Relaxed point defects in Bi3O2Se3 (I4/mmm)

Each is one defect in a periodic cell, named by the atoms that it adds and removes. Nearby atoms may have rearranged, and its site needn't be the most stable one. Unless it was free, the lattice is the bulk crystal's, which may come from another functional.

One interstitial Zn atom (Bi48O32Se48Zn, charge +2), loosely relaxed in r2SCAN+rVV10:
129
Lattice="8.0349 -8.0349 0 8.0349 8.0349 0 6.0262 2.0087 22.3652" pbc="T T T"
Se 14.061 -1.961 1.147
Se 10.051 -5.99 1.159
Se 6.028 -1.996 1.175
Se 10.044 -1.978 1.165
Se 6.026 2.025 1.162
Se 10.037 2.045 1.16
Se 14.059 2.053 1.163
Se 10.043 6.057 1.163
Bi 4.03 0.023 2.534
Bi 8.027 0.024 2.534
Bi 12.026 0.062 2.48
Bi 16.1 0.062 2.48
Bi 8.048 -3.974 2.556
Bi 12.062 -3.994 2.566
Bi 8.029 4.042 2.567
Bi 12.043 4.061 2.558
O 14.062 0.058 3.745
O 8.057 -6 3.787
O 6.028 -3.995 3.805
O 10.073 -3.992 3.824
O 4.009 -1.979 3.803
O 8.046 -1.979 3.803
O 12.064 -1.961 3.771
O 2.013 0.029 3.794
O 6.028 0.026 3.817
O 10.042 0.029 3.795
O 4.04 2.028 3.801
O 8.015 2.029 3.801
O 12.032 2.035 3.787
O 10.017 4.044 3.824
O 6.028 4.054 3.841
O 8.026 6.075 3.77
Bi 14.063 -1.859 4.853
Bi 10.024 -6.034 4.993
Bi 10.03 -1.963 5.016
Bi 6.028 1.987 4.996
Bi 10.067 2.002 4.994
Bi 14.063 2.074 5.025
Bi 10.06 6.072 5.016
Bi 6.029 -1.986 5.052
Se 8.035 -4.007 6.5
Se 4.019 -0.009 6.514
Se 8.034 -0.01 6.512
Se 12.05 0.03 6.485
Se 16.074 0.032 6.485
Se 12.053 4.03 6.5
Se 11.929 -4.031 6.791
Se 8.157 4.003 6.791
Zn 14.06 -3.305 7.423
Bi 7.997 -4.03 9.144
Bi 12.055 -0.046 9.116
Bi 16.067 -0.044 9.113
Bi 12.088 4.005 9.145
Bi 4.043 -0.005 9.156
Bi 8.008 -0.005 9.152
Bi 11.871 -4.116 9.599
Se 14.063 -2.075 9.584
Bi 8.216 3.916 9.597
Se 6.025 -1.999 9.739
Se 14.059 1.97 9.703
Se 9.961 -6.091 9.832
Se 9.995 -1.993 9.769
Se 10.127 1.945 9.826
Se 6.025 2.018 9.752
Se 10.089 6.043 9.775
Se 8.037 0.002 12.596
Se 12.07 -0.033 12.566
Se 16.049 -0.035 12.566
Se 12.052 4.009 12.595
Se 16.068 4.006 12.599
Se 12.049 8.035 12.595
Se 12.031 -4.039 12.689
Se 8.05 3.999 12.698
Bi 10.018 -1.997 13.219
Bi 14.053 -1.983 13.249
Bi 6.02 1.951 13.229
Bi 10.086 1.974 13.239
Bi 14.055 2.009 13.196
Bi 18.044 1.973 13.238
Bi 10.077 6.038 13.221
Bi 14.057 6.01 13.208
Se 10.041 -2.008 15.848
Se 14.064 2.002 15.831
Se 10.045 6.025 15.85
Se 14.062 6.02 15.843
Se 14.061 -2.005 15.853
Se 6.026 1.996 15.853
Se 10.048 2 15.861
Se 18.073 1.999 15.861
Bi 12.046 -4.024 17.319
Bi 8.036 -0.01 17.313
Bi 12.05 0.002 17.316
Bi 16.071 0 17.315
Bi 8.04 4.01 17.322
Bi 12.057 4.012 17.311
Bi 16.066 4.014 17.312
Bi 12.053 8.023 17.309
O 14.059 -4.021 18.547
O 12.052 -2.014 18.537
O 16.066 -2.015 18.537
O 18.077 -0.006 18.549
O 8.035 2.006 18.538
O 12.054 2.006 18.539
O 16.067 2.006 18.538
O 20.085 2.007 18.534
O 10.042 4.012 18.548
O 14.061 4.012 18.547
O 18.08 4.013 18.549
O 12.052 6.02 18.537
O 16.07 6.021 18.538
O 14.061 8.027 18.548
O 10.045 -0.005 18.553
O 14.059 -0.004 18.552
Bi 10.044 -2.016 19.775
Bi 14.058 -2.017 19.774
Bi 6.022 1.997 19.77
Bi 10.042 2.002 19.777
Bi 14.06 2.001 19.775
Bi 18.079 1.997 19.772
Bi 10.041 6.018 19.775
Bi 14.059 6.019 19.776
Se 12.052 -4.024 21.19
Se 8.033 -0.004 21.19
Se 12.052 -0.001 21.201
Se 16.071 -0.005 21.191
Se 8.034 4.011 21.187
Se 12.05 4.013 21.189
Se 16.07 4.011 21.187
Se 12.05 8.026 21.175

One interstitial Zn atom (Bi48O32Se48Zn), loosely relaxed in r2SCAN+rVV10:
129
Lattice="8.0349 -8.0349 0 8.0349 8.0349 0 6.0262 2.0087 22.3652" pbc="T T T"
Bi 12.046 -4.012 0.927
Se 9.997 -6.057 1.091
Se 9.997 -1.968 1.093
Se 14.085 -1.969 1.091
Se 6.044 1.985 1.092
Se 6.004 -2.012 1.197
Se 10.045 2.026 1.197
Se 14.041 2.027 1.196
Se 10.041 6.024 1.198
Bi 12.038 4.024 2.593
Bi 8.054 -4.009 2.693
Bi 4.009 0.036 2.695
Bi 8.024 0.006 2.688
Bi 12.044 -0.018 2.694
Bi 16.058 0.008 2.691
Bi 7.99 4.027 2.697
Zn 12.051 -4.002 3.487
O 8.033 -6.031 3.874
O 6.038 -4.011 3.875
O 4.008 -1.985 3.861
O 8.032 -1.988 3.874
O 1.988 0.013 3.884
O 6.03 0.011 3.885
O 10.022 -0.002 3.882
O 14.067 0.001 3.887
O 8.021 2.002 3.877
O 12.044 2.001 3.861
O 10.016 4.022 3.875
O 8.023 6.048 3.877
O 10.003 -4.008 3.993
O 12.045 -1.963 3.988
O 4.01 1.983 3.986
O 6.056 4.025 3.999
Bi 6.011 -2.009 5.115
Bi 10.04 2.027 5.115
Bi 14.048 2.032 5.116
Bi 10.041 6.03 5.114
Bi 10.037 -6.018 5.158
Bi 10.035 -1.993 5.158
Bi 14.057 -1.989 5.163
Bi 6.02 2.012 5.164
Se 12.04 4.027 6.539
Se 7.99 -4.01 6.592
Se 12.045 -4.007 6.611
Se 4.009 -0.039 6.594
Se 8.024 0.009 6.584
Se 12.047 0.039 6.593
Se 16.063 0.011 6.583
Se 8.069 4.017 6.596
Bi 8.017 -4.022 9.235
Bi 4.023 -0.01 9.237
Bi 8.026 -0.001 9.225
Bi 12.06 0.007 9.234
Bi 16.061 -0.002 9.225
Bi 8.037 4.015 9.241
Bi 12.06 4.012 9.198
Bi 12.057 -4.02 9.257
Se 10.041 -6.034 9.758
Se 6.025 -2.017 9.78
Se 10.042 -2.008 9.755
Se 14.065 -2.011 9.756
Se 6.026 2.001 9.762
Se 10.047 2.008 9.779
Se 14.06 2.004 9.782
Se 10.048 6.02 9.777
Se 12.059 -4.008 12.633
Se 8.042 0.006 12.632
Se 12.06 0.009 12.647
Se 16.076 0.004 12.632
Se 8.045 4.023 12.646
Se 12.059 4.026 12.626
Se 16.076 4.024 12.645
Se 12.062 8.04 12.646
Bi 10.042 -2.002 13.196
Bi 14.075 -2.007 13.187
Bi 6.042 2.005 13.193
Bi 10.045 2.009 13.197
Bi 14.071 2.011 13.198
Bi 18.081 2.005 13.19
Bi 10.048 6.026 13.197
Bi 14.074 6.029 13.196
Se 10.054 -2.022 15.835
Se 14.066 -2.022 15.83
Se 6.032 2 15.838
Se 10.048 2 15.835
Se 14.066 1.998 15.838
Se 18.086 1.997 15.83
Se 10.05 6.016 15.838
Se 14.066 6.015 15.833
Bi 12.054 -4.029 17.289
Bi 8.04 -0.018 17.287
Bi 12.054 -0.016 17.287
Bi 16.073 -0.014 17.281
Bi 8.039 4.002 17.28
Bi 12.057 4.002 17.28
Bi 16.074 4.006 17.287
Bi 12.057 8.021 17.281
O 14.056 -4.016 18.51
O 12.047 -2.02 18.523
O 16.07 -2.02 18.508
O 10.047 -0.023 18.534
O 14.057 -0.027 18.511
O 18.082 -0.009 18.521
O 8.053 1.99 18.5
O 12.041 1.991 18.5
O 16.089 2.003 18.501
O 20.076 2.003 18.5
O 10.048 4.002 18.522
O 14.074 4.019 18.512
O 18.082 4.015 18.536
O 12.058 6.015 18.509
O 16.085 6.015 18.523
O 14.074 8.008 18.51
Bi 14.05 -2.023 19.747
Bi 10.05 1.978 19.746
Bi 18.085 2.009 19.746
Bi 10.051 6.012 19.721
Bi 14.083 6.011 19.748
Bi 10.049 -2.023 19.774
Bi 6.031 1.993 19.75
Bi 14.067 1.993 19.751
Se 15.988 0.073 21.109
Se 7.952 3.914 21.108
Se 12.144 3.92 21.109
Se 12.147 8.106 21.107
Se 12.057 -4.029 21.213
Se 8.036 -0.009 21.215
Se 12.057 -0.008 21.213
Se 16.071 4.009 21.214

One interstitial Zn atom (Bi48O32Se48Zn, charge +1, atomic moments summing to 0.8 μB), loosely relaxed in r2SCAN+rVV10:
129
Lattice="8.0349 -8.0349 0 8.0349 8.0349 0 6.0262 2.0087 22.3652" pbc="T T T"
Bi 12.048 -4.013 0.79
Se 10.028 -6.032 1.138
Se 10.027 -1.988 1.14
Se 14.07 -1.992 1.138
Se 6.033 2.004 1.135
Se 6.018 -2.003 1.198
Se 10.042 2.017 1.198
Se 14.051 2.018 1.198
Se 10.042 6.031 1.199
Bi 12.045 4.027 2.605
Bi 8.033 -4.009 2.692
Bi 4.011 0.013 2.694
Bi 8.03 0.007 2.714
Bi 12.046 0.005 2.694
Bi 16.063 0.01 2.715
Bi 8.021 4.027 2.695
Zn 12.044 -4.008 3.525
O 8.035 -6.028 3.878
O 6.035 -4.01 3.882
O 4.012 -1.99 3.868
O 8.035 -1.991 3.877
O 12.046 -1.993 3.944
O 1.995 0.013 3.888
O 6.029 0.013 3.888
O 10.029 0.001 3.888
O 14.064 0.001 3.888
O 4.011 2.01 3.944
O 8.025 2.007 3.878
O 12.047 2.007 3.868
O 10.024 4.025 3.881
O 8.024 6.044 3.878
O 10.027 -4.01 3.953
O 6.03 4.024 3.952
Bi 6.01 -2.011 5.134
Bi 10.047 2.03 5.133
Bi 14.044 2.032 5.134
Bi 10.046 6.026 5.133
Bi 10.035 -6.019 5.154
Bi 10.035 -1.995 5.154
Bi 14.055 -1.995 5.154
Bi 6.021 2.015 5.153
Se 12.042 4.028 6.546
Se 7.999 -4.009 6.585
Se 12.046 -4.01 6.605
Se 4.015 -0.024 6.581
Se 8.026 0.013 6.573
Se 12.048 0.037 6.584
Se 16.058 0.013 6.574
Se 8.064 4.023 6.584
Bi 8.023 -4.018 9.23
Bi 4.023 -0.005 9.228
Bi 8.028 0.001 9.22
Bi 12.057 0.005 9.229
Bi 16.062 0 9.22
Bi 8.032 4.017 9.23
Bi 12.059 4.016 9.208
Bi 12.056 -4.019 9.26
Se 10.041 -6.032 9.759
Se 6.026 -2.016 9.775
Se 10.042 -2.013 9.759
Se 14.061 -2.012 9.761
Se 6.027 2.004 9.765
Se 10.044 2.009 9.771
Se 14.062 2.007 9.776
Se 10.043 6.019 9.773
Se 12.054 -4.01 12.635
Se 8.036 0.003 12.63
Se 12.055 0.005 12.642
Se 16.071 0.004 12.633
Se 8.039 4.02 12.645
Se 12.054 4.022 12.627
Se 16.073 4.021 12.643
Se 12.057 8.04 12.647
Bi 10.037 -2.005 13.199
Bi 14.073 -2.007 13.191
Bi 6.038 2.003 13.188
Bi 10.04 2.005 13.196
Bi 14.069 2.006 13.19
Bi 18.074 2.002 13.194
Bi 10.041 6.026 13.195
Bi 14.07 6.026 13.193
Se 10.05 -2.02 15.845
Se 14.06 -2.018 15.838
Se 6.03 1.997 15.837
Se 10.049 1.995 15.84
Se 14.064 1.998 15.838
Se 18.083 2.003 15.837
Se 10.049 6.016 15.834
Se 14.068 6.015 15.837
Bi 12.053 -4.028 17.285
Bi 8.042 -0.018 17.284
Bi 12.052 -0.018 17.285
Bi 16.063 -0.002 17.262
Bi 8.028 3.991 17.259
Bi 12.067 3.991 17.26
Bi 16.077 4.008 17.284
Bi 12.067 8.033 17.26
O 14.062 -4.028 18.524
O 12.052 -2.02 18.527
O 16.064 -2.02 18.489
O 10.046 -0.017 18.537
O 14.063 -0.015 18.524
O 18.081 0.001 18.503
O 8.042 1.994 18.511
O 12.052 1.994 18.512
O 16.077 2.001 18.512
O 20.086 2 18.512
O 10.046 3.993 18.502
O 14.066 4.007 18.524
O 18.082 4.009 18.538
O 12.064 6.015 18.49
O 16.077 6.015 18.525
O 14.066 8.02 18.523
Bi 10.048 6.011 19.62
Bi 14.045 -2.024 19.743
Bi 6.031 1.994 19.741
Bi 10.048 1.973 19.742
Bi 14.065 1.994 19.742
Bi 18.084 2.016 19.742
Bi 14.086 6.011 19.743
Bi 10.047 -2.022 19.781
Se 12.053 -4.022 21.215
Se 8.038 -0.014 21.216
Se 12.055 -0.016 21.215
Se 16.023 0.037 21.157
Se 7.99 3.949 21.156
Se 12.106 3.954 21.153
Se 16.075 4.013 21.215
Se 12.111 8.068 21.155
